Relaxed crystal structures

Ca4FeNi2C5 (C2/m), relaxed in r2SCAN+rVV10:
{"group": "C2/m", "cell": {"a": 11.062, "b": 3.823, "c": 9.672, "beta": 112.71}, "sites": [["Ca", "4i", 0.1009, 0, 0.3981], ["Ca", "4i", 0.2518, 0, 0.8348], ["Fe", "2a", 0, 0, 0], ["Ni", "4i", 0.4595, 0, 0.1645], ["C", "2b", 0, 0.5, 0], ["C", "4i", 0.3264, 0, 0.3889], ["C", "4i", 0.3981, 0, 0.3104]]}

U3NbC4 (P2/c), relaxed in r2SCAN+rVV10:
{"group": "P2/c", "cell": {"a": 6.021, "b": 6.802, "c": 5.809, "beta": 109.35}, "sites": [["U", "2e", 0, 0.1181, 0.25], ["U", "2e", 0, 0.6305, 0.25], ["U", "2f", 0.5, 0.3739, 0.25], ["Nb", "2f", 0.5, 0.8816, 0.25], ["C", "4g", 0.2701, 0.358, 0.5086], ["C", "4g", 0.2748, 0.1175, 0.006]]}

Mn4AlGeC2 (P-6m2), relaxed in r2SCAN+rVV10:
{"group": "P-6m2", "cell": {"a": 2.866, "c": 12.46}, "sites": [["Mn", "2g", 0, 0, 0.3418], ["Mn", "2h", "1/3", "2/3", 0.168], ["Al", "1a", 0, 0, 0], ["Ge", "1d", "1/3", "2/3", 0.5], ["C", "2i", "2/3", "1/3", 0.253]]}

U2AlC2 (I4/mmm), relaxed in r2SCAN+rVV10:
{"group": "I4/mmm", "cell": {"a": 3.576, "c": 12.488}, "sites": [["U", "4e", 0, 0, 0.3502], ["Al", "2a", 0, 0, 0], ["C", "4e", 0, 0, 0.1662]]}

U3NbC4 (Pm-3m), relaxed in r2SCAN+rVV10:
{"group": "Pm-3m", "cell": {"a": 4.818}, "sites": [["Nb", "1a", 0, 0, 0], ["U", "3c", 0, 0.5, 0.5], ["C", "1b", 0.5, 0.5, 0.5], ["C", "3d", 0.5, 0, 0]]}

Th3NbC4 (Pm-3m), relaxed in r2SCAN+rVV10:
{"group": "Pm-3m", "cell": {"a": 5.145}, "sites": [["Nb", "1a", 0, 0, 0], ["Th", "3c", 0, 0.5, 0.5], ["C", "1b", 0.5, 0.5, 0.5], ["C", "3d", 0.5, 0, 0]]}

Th2AlC2 (I4/mmm), relaxed in r2SCAN+rVV10:
{"group": "I4/mmm", "cell": {"a": 3.81, "c": 12.756}, "sites": [["Th", "4e", 0, 0, 0.3509], ["Al", "2a", 0, 0, 0], ["C", "4e", 0, 0, 0.1606]]}

U3NbC4 (Pm-3m), relaxed in optB86b-vdW:
{"group": "Pm-3m", "cell": {"a": 4.816}, "sites": [["Nb", "1a", 0, 0, 0], ["U", "3c", 0, 0.5, 0.5], ["C", "1b", 0.5, 0.5, 0.5], ["C", "3d", 0.5, 0, 0]]}

Mn3GaC (Pm-3m), relaxed in r2SCAN+rVV10:
{"group": "Pm-3m", "cell": {"a": 3.961}, "sites": [["Mn", "3c", 0, 0.5, 0.5], ["Ga", "1a", 0, 0, 0], ["C", "1b", 0.5, 0.5, 0.5]]}

Mn3GaC (Pm-3m), relaxed in optB86b-vdW:
{"group": "Pm-3m", "cell": {"a": 3.786}, "sites": [["Mn", "3c", 0, 0.5, 0.5], ["Ga", "1a", 0, 0, 0], ["C", "1b", 0.5, 0.5, 0.5]]}
